Relaxed structures: F-43m GaAs(111)B on P-3m1 La2O2Se(0001)

4 cells of GaAs(111)B on 4 of La2O2Se(0001), with [01-1] along [11-20]; the film is strained by +2.0% and +2.0% in the plane and −0.8% along its normal. The learned potential PET-MAD placed the film on the substrate, for up to three pairs of terminations. DFT then relaxed up to 6 Å on each side of the interface, with the rest of the substrate held and the rest of the film rigid, and the same atoms of each slab alone.

The interface (28 As, 28 Ga, 24 La, 24 O and 12 Se atoms), relaxed in r2SCAN+rVV10:
116
Lattice="8.148 0 0 -4.074 7.0564 0 0 0 56" pbc="T T F"
O -0.002 2.351 6.953
O 4.072 2.351 6.953
O -2.039 5.879 6.953
O 2.035 5.879 6.953
La 2.034 1.176 7.497
La 6.108 1.176 7.497
La -0.003 4.704 7.497
La 4.071 4.704 7.497
Se -0.001 0.003 9.578
Se 4.073 0.003 9.578
Se -2.038 3.531 9.578
Se 2.036 3.531 9.578
La 0 2.352 11.651
La 4.074 2.352 11.651
La -2.037 5.88 11.651
La 2.037 5.88 11.651
O 2.037 1.176 12.281
O 6.111 1.176 12.281
O 0 4.704 12.281
O 4.074 4.704 12.281
O 0 2.352 14.051
O 4.074 2.352 14.051
O -2.037 5.88 14.051
O 2.037 5.88 14.051
La 2.037 1.176 14.682
La 6.111 1.176 14.682
La 0 4.704 14.682
La 4.074 4.704 14.682
Se 0 0 16.743
Se 4.074 0 16.743
Se -2.037 3.528 16.743
Se 2.037 3.528 16.743
La 0 2.352 18.804
La 4.074 2.352 18.804
La -2.037 5.88 18.804
La 2.037 5.88 18.804
O 2.037 1.176 19.434
O 6.111 1.176 19.434
O 0 4.704 19.434
O 4.074 4.704 19.434
O 0 2.352 21.204
O 4.074 2.352 21.204
O -2.037 5.88 21.204
O 2.037 5.88 21.204
La 2.036 1.168 21.831
La 6.11 1.176 21.845
La -0.008 4.709 21.831
La 4.081 4.709 21.831
Se 2.039 3.527 23.849
Se -2.036 3.529 23.905
Se -4.071 7.055 23.905
Se -0.001 7.055 23.905
La 0.094 2.404 25.919
La 3.989 2.401 25.922
La 2.039 5.773 25.92
La -2.035 5.879 26.039
O 2.041 1.229 26.428
O 0.047 4.677 26.424
O 4.03 4.675 26.428
O 6.118 1.172 26.524
Ga 6.13 1.165 28.346
As -2.055 5.891 29.36
As -0.124 2.295 29.529
As 4.2 2.28 29.507
As 2.025 6.017 29.529
Ga 2.041 3.527 30.045
Ga -2.048 3.667 30.419
Ga -3.978 7.001 30.428
Ga -0.126 6.997 30.419
As 2.015 3.541 32.623
As 4.042 0.01 32.838
As 8.134 0.009 32.846
As 6.087 3.552 32.838
Ga 2.011 1.191 33.567
Ga 6.085 1.191 33.567
Ga -0.026 4.72 33.567
Ga 4.048 4.72 33.567
As 2.011 1.191 36.016
As 6.085 1.191 36.016
As -0.026 4.72 36.016
As 4.048 4.72 36.016
Ga -0.026 2.367 36.804
Ga 4.048 2.367 36.804
Ga -2.063 5.896 36.804
Ga 2.011 5.896 36.804
As -0.026 2.367 39.253
As 4.048 2.367 39.253
As -2.063 5.896 39.253
As 2.011 5.896 39.253
Ga 4.048 0.015 40.041
Ga 8.122 0.015 40.041
Ga 2.011 3.543 40.041
Ga 6.085 3.543 40.041
As 4.048 0.015 42.49
As 8.122 0.015 42.49
As 2.011 3.543 42.49
As 6.085 3.543 42.49
Ga 2.011 1.191 43.277
Ga 6.085 1.191 43.277
Ga -0.026 4.72 43.277
Ga 4.048 4.72 43.277
As 2.019 1.188 45.719
As 6.083 1.189 45.719
As -0.023 4.726 45.718
As 4.051 4.719 45.72
Ga -0.022 2.368 46.48
Ga 4.051 2.362 46.555
Ga -2.056 5.897 46.552
Ga 2.011 5.898 46.551
As 4.051 2.104 49.041
As -0.023 2.363 48.978
As -1.835 6.019 49.038
As 1.792 6.018 49.036
Ga 2.175 3.631 49.116
Ga 5.931 3.629 49.115
Ga 4.052 6.885 49.114

The strained slab of F-43m GaAs(111)B alone (28 As and 28 Ga atoms), relaxed in r2SCAN+rVV10:
56
Lattice="8.148 0 0 -4.074 7.0564 0 0 0 34.56" pbc="T T F"
Ga 6.134 1.166 6.882
As -2.041 5.885 7.829
As -0.111 2.294 8.119
As 4.208 2.276 8.113
As 2.035 6.008 8.117
Ga 2.05 3.523 8.556
Ga -2.035 3.699 8.947
Ga -0.145 6.97 8.946
Ga -3.935 6.978 8.952
As 2.039 3.528 11.157
As 0.001 0 11.38
As 4.068 0 11.374
As -2.039 3.535 11.374
Ga 2.033 1.179 12.103
Ga 6.107 1.179 12.103
Ga -0.004 4.707 12.103
Ga 4.07 4.707 12.103
As 2.033 1.179 14.553
As 6.107 1.179 14.553
As -0.004 4.707 14.553
As 4.07 4.707 14.553
Ga -0.004 2.355 15.34
Ga 4.07 2.355 15.34
Ga -2.041 5.883 15.34
Ga 2.033 5.883 15.34
As -0.004 2.355 17.789
As 4.07 2.355 17.789
As -2.041 5.884 17.789
As 2.033 5.884 17.789
Ga 4.07 0.003 18.577
Ga 8.144 0.003 18.577
Ga 2.033 3.531 18.577
Ga 6.107 3.531 18.577
As 4.07 0.003 21.026
As 8.144 0.003 21.026
As 2.033 3.531 21.026
As 6.107 3.531 21.026
Ga 2.033 1.179 21.813
Ga 6.107 1.179 21.813
Ga -0.004 4.707 21.813
Ga 4.07 4.707 21.813
As 2.04 1.176 24.255
As 6.105 1.177 24.255
As -0.001 4.714 24.254
As 4.073 4.707 24.256
Ga -0.001 2.356 25.017
Ga 4.072 2.35 25.091
Ga -2.035 5.886 25.088
Ga 2.033 5.886 25.087
As -0.001 2.351 27.514
As 4.073 2.092 27.577
As -1.814 6.007 27.575
As 1.813 6.006 27.572
Ga 4.074 6.873 27.65
Ga 2.196 3.619 27.652
Ga 5.952 3.617 27.651

The interface (28 As, 28 Ga, 24 La, 24 O and 12 Se atoms), relaxed in r2SCAN+rVV10:
116
Lattice="8.148 0 0 -4.074 7.0564 0 0 0 60.48" pbc="T T F"
O -0.002 2.351 7.471
O 4.072 2.351 7.471
O -2.039 5.879 7.471
O 2.035 5.879 7.471
La 2.034 1.176 8.015
La 6.108 1.176 8.015
La -0.003 4.704 8.015
La 4.071 4.704 8.015
Se -0.001 0.003 10.095
Se 4.073 0.003 10.095
Se -2.038 3.531 10.095
Se 2.036 3.531 10.095
La 0 2.352 12.169
La 4.074 2.352 12.169
La -2.037 5.88 12.169
La 2.037 5.88 12.169
O 2.037 1.176 12.799
O 6.111 1.176 12.799
O 0 4.704 12.799
O 4.074 4.704 12.799
O 0 2.352 14.569
O 4.074 2.352 14.569
O -2.037 5.88 14.569
O 2.037 5.88 14.569
La 2.037 1.176 15.199
La 6.111 1.176 15.199
La 0 4.704 15.199
La 4.074 4.704 15.199
Se 0 0 17.26
Se 4.074 0 17.26
Se -2.037 3.528 17.26
Se 2.037 3.528 17.26
La 0 2.352 19.321
La 4.074 2.352 19.321
La -2.037 5.88 19.321
La 2.037 5.88 19.321
O 2.037 1.176 19.952
O 6.111 1.176 19.952
O 0 4.704 19.952
O 4.074 4.704 19.952
O 0 2.352 21.722
O 4.074 2.352 21.722
O -2.037 5.88 21.722
O 2.037 5.88 21.722
La 2.04 1.175 22.355
La 6.114 1.176 22.357
La 0.002 4.703 22.357
La 4.077 4.703 22.357
Se 0.003 0.005 24.408
Se 4.072 0.006 24.408
Se -2.037 3.532 24.418
Se 2.039 3.529 24.409
La 0.001 2.36 26.518
La 4.068 2.36 26.521
La -2.039 5.896 26.519
La 2.034 5.891 26.474
O 2.041 1.186 27.003
O 6.114 1.159 27.022
O 0.019 4.725 27.018
O 4.056 4.726 27.03
As 4.2 2.445 29.837
As -0.007 2.459 29.841
As -1.969 5.873 29.841
Ga 0.498 0.318 30.852
Ga 3.688 0.323 30.86
Ga 2.101 3.093 30.85
Ga -1.98 3.596 30.854
As 2.095 3.622 33.25
As 0.036 0.056 33.251
As 4.155 0.054 33.254
As -1.981 3.596 33.293
Ga 2.094 1.245 34.03
Ga 6.169 1.262 34.04
Ga 0.042 4.763 34.04
Ga 4.145 4.765 34.04
As 2.085 1.248 36.5
As 6.159 1.248 36.5
As 0.048 4.777 36.5
As 4.122 4.777 36.5
Ga 0.048 2.424 37.288
Ga 4.122 2.424 37.288
Ga -1.989 5.953 37.288
Ga 2.085 5.953 37.288
As 0.048 2.424 39.737
As 4.122 2.424 39.737
As -1.989 5.953 39.737
As 2.085 5.953 39.737
Ga 0.048 0.072 40.525
Ga 4.122 0.072 40.525
Ga -1.989 3.6 40.525
Ga 2.085 3.6 40.525
As 0.048 0.072 42.974
As 4.122 0.072 42.974
As -1.989 3.6 42.974
As 2.085 3.6 42.974
Ga 2.085 1.248 43.761
Ga 6.159 1.248 43.761
Ga 0.048 4.777 43.761
Ga 4.122 4.777 43.761
As 2.085 1.248 46.21
As 6.159 1.248 46.21
As 0.048 4.777 46.21
As 4.122 4.777 46.21
Ga 0.047 2.425 46.971
Ga 4.122 2.421 46.973
Ga -1.987 5.954 46.968
Ga 2.08 5.955 46.976
As 4.127 2.283 49.501
As 0.052 2.419 49.543
As -1.871 6.013 49.49
As 1.974 6.012 49.508
Ga -2.056 3.636 49.829
Ga 2.16 3.635 49.838
Ga -4.021 7.041 49.835
Ga 4.12 0.065 50.785
As 4.017 0.063 53.046

The strained slab of F-43m GaAs(111)B alone (28 As and 28 Ga atoms), relaxed in r2SCAN+rVV10:
56
Lattice="8.148 0 0 -4.074 7.0564 0 0 0 38.4" pbc="T T F"
As 4.217 2.441 7.607
As 0.018 2.453 7.604
As -1.947 5.878 7.606
Ga 0.559 0.339 8.655
Ga 3.675 0.341 8.664
Ga 2.119 3.041 8.654
Ga -1.959 3.594 8.657
As 0.046 0.051 11.044
As 2.112 3.629 11.044
As 4.181 0.049 11.051
As -1.963 3.596 11.093
Ga 2.112 1.244 11.823
Ga 6.187 1.265 11.838
Ga 0.057 4.761 11.838
Ga 4.164 4.763 11.837
As 2.107 1.246 14.295
As 6.181 1.246 14.295
As 0.069 4.774 14.295
As 4.144 4.774 14.295
Ga 0.07 2.422 15.083
Ga 4.144 2.422 15.083
Ga -1.967 5.95 15.083
Ga 2.107 5.95 15.083
As 0.069 2.422 17.532
As 4.144 2.422 17.532
As -1.968 5.95 17.532
As 2.106 5.95 17.532
Ga 0.07 0.07 18.319
Ga 4.144 0.07 18.319
Ga -1.967 3.598 18.319
Ga 2.107 3.598 18.319
As 0.069 0.07 20.768
As 4.144 0.07 20.768
As -1.968 3.598 20.768
As 2.106 3.598 20.768
Ga 2.107 1.246 21.556
Ga 6.181 1.246 21.556
Ga 0.07 4.774 21.556
Ga 4.144 4.774 21.556
As 2.107 1.246 24.005
As 6.181 1.246 24.005
As 0.069 4.774 24.005
As 4.144 4.774 24.005
Ga 0.069 2.423 24.766
Ga 4.144 2.418 24.768
Ga -1.965 5.952 24.763
Ga 2.102 5.953 24.771
As 4.149 2.281 27.295
As 0.073 2.417 27.337
As -1.849 6.011 27.285
As 1.995 6.01 27.302
Ga -2.034 3.634 27.624
Ga 2.182 3.632 27.633
Ga -4 7.039 27.63
Ga 4.141 0.062 28.58
As 4.038 0.061 30.84
